Relaxed crystal structures

La6OsI10 (P-1), relaxed in r2SCAN+rVV10:
{"group": "P-1", "cell": {"a": 8.05, "b": 9.973, "c": 9.949, "alpha": 108.51, "beta": 97.45, "gamma": 106.15}, "sites": [["La", "2i", 0.0256, 0.7104, 0.9122], ["La", "2i", 0.1142, 0.0382, 0.7579], ["La", "2i", 0.3731, 0.1417, 0.1827], ["Os", "1a", 0, 0, 0], ["I", "2i", 0.0897, 0.3709, 0.8134], ["I", "2i", 0.1931, 0.7234, 0.6328], ["I", "2i", 0.2749, 0.0862, 0.4677], ["I", "2i", 0.3737, 0.4742, 0.2787], ["I", "2i", 0.4503, 0.8142, 0.0917]]}

Ba6PtI10 (P-1), relaxed in r2SCAN+rVV10:
{"group": "P-1", "cell": {"a": 8.277, "b": 12.003, "c": 10.505, "alpha": 122.42, "beta": 95.69, "gamma": 108.5}, "sites": [["Ba", "2i", -0.0121, 0.5811, 0.8055], ["Ba", "2i", 0.148, 0.0697, 0.7749], ["Ba", "2i", 0.4035, 0.19, 0.2663], ["Pt", "1a", 0, 0, 0], ["I", "2i", 0.1565, 0.394, 0.8882], ["I", "2i", 0.1251, 0.7192, 0.5887], ["I", "2i", 0.2716, 0.0441, 0.4612], ["I", "2i", 0.4564, 0.5035, 0.3104], ["I", "2i", 0.4204, 0.846, 0.0453]]}

Ac6OsI10 (P-1), relaxed in r2SCAN+rVV10:
{"group": "P-1", "cell": {"a": 8.398, "b": 10.319, "c": 10.233, "alpha": 109.93, "beta": 97.84, "gamma": 106.96}, "sites": [["Ac", "2i", 0.0211, 0.7046, 0.9063], ["Ac", "2i", 0.1149, 0.0364, 0.7555], ["Ac", "2i", 0.3734, 0.1478, 0.1887], ["Os", "1a", 0, 0, 0], ["I", "2i", 0.095, 0.372, 0.8177], ["I", "2i", 0.188, 0.7186, 0.6281], ["I", "2i", 0.278, 0.0765, 0.4681], ["I", "2i", 0.3841, 0.4868, 0.2829], ["I", "2i", 0.4486, 0.8179, 0.0884]]}

Ac6IrI10 (P-1), relaxed in r2SCAN+rVV10:
{"group": "P-1", "cell": {"a": 8.392, "b": 10.278, "c": 10.345, "alpha": 110.05, "beta": 97.66, "gamma": 107.08}, "sites": [["Ac", "2i", 0.0203, 0.7065, 0.907], ["Ac", "2i", 0.1189, 0.0374, 0.7503], ["Ac", "2i", 0.3687, 0.1471, 0.1857], ["Ir", "1a", 0, 0, 0], ["I", "2i", 0.0912, 0.3725, 0.8174], ["I", "2i", 0.1934, 0.7182, 0.6315], ["I", "2i", 0.2777, 0.0739, 0.465], ["I", "2i", 0.3849, 0.4892, 0.2802], ["I", "2i", 0.4458, 0.8174, 0.0874]]}

Ac6RuI10 (P-1), relaxed in r2SCAN+rVV10:
{"group": "P-1", "cell": {"a": 8.394, "b": 10.316, "c": 10.216, "alpha": 110, "beta": 97.84, "gamma": 106.92}, "sites": [["Ac", "2i", 0.0209, 0.7045, 0.9059], ["Ac", "2i", 0.1144, 0.0355, 0.7557], ["Ac", "2i", 0.3733, 0.1482, 0.1891], ["Ru", "1a", 0, 0, 0], ["I", "2i", 0.0952, 0.3719, 0.8174], ["I", "2i", 0.1887, 0.7179, 0.6275], ["I", "2i", 0.2786, 0.0753, 0.4684], ["I", "2i", 0.3849, 0.4874, 0.2823], ["I", "2i", 0.4486, 0.8178, 0.0886]]}

Tl6ThI10 (P-1), relaxed in r2SCAN+rVV10:
{"group": "P-1", "cell": {"a": 7.158, "b": 8.56, "c": 13.306, "alpha": 71.86, "beta": 98.41, "gamma": 113.61}, "sites": [["Th", "1a", 0, 0, 0], ["Tl", "2i", 0.5608, 0.3379, 0.4074], ["Tl", "2i", -0.0934, 0.1356, 0.6081], ["Tl", "2i", 0.8924, 0.3698, 0.1854], ["I", "2i", 0.2761, 0.2211, 0.1501], ["I", "2i", 0.2498, 0.275, 0.8101], ["I", "2i", 0.2499, 0.7679, 1.0414], ["I", "2i", 0.8172, 0.5228, 0.6005], ["I", "2i", 0.684, -0.0157, 0.3867]]}

Tl6ThI10 (C2/m), relaxed in r2SCAN:
{"group": "C2/m", "cell": {"a": 8.408, "b": 24.688, "c": 8.622, "beta": 110.4}, "sites": [["Tl", "4g", 0, 0.0998, 0], ["Tl", "4g", 0, 0.3009, 0], ["Tl", "4h", 0, 0.2032, 0.5], ["Th", "2c", 0, 0, 0.5], ["I", "4i", 0.228, 0, 0.2884], ["I", "8j", 0.2283, 0.088, 0.7253], ["I", "8j", 0.2402, 0.2028, 0.2403]]}

Tl6ThI10 (C2/m), relaxed in r2SCAN+rVV10:
{"group": "C2/m", "cell": {"a": 7.758, "b": 24.729, "c": 8.613, "beta": 113.21}, "sites": [["Tl", "4g", 0, 0.0961, 0], ["Tl", "4g", 0, 0.2959, 0], ["Tl", "4h", 0, 0.1987, 0.5], ["Th", "2c", 0, 0, 0.5], ["I", "4i", 0.2484, 0, 0.2977], ["I", "8j", 0.2553, 0.0866, 0.7389], ["I", "8j", 0.256, 0.1972, 0.2542]]}
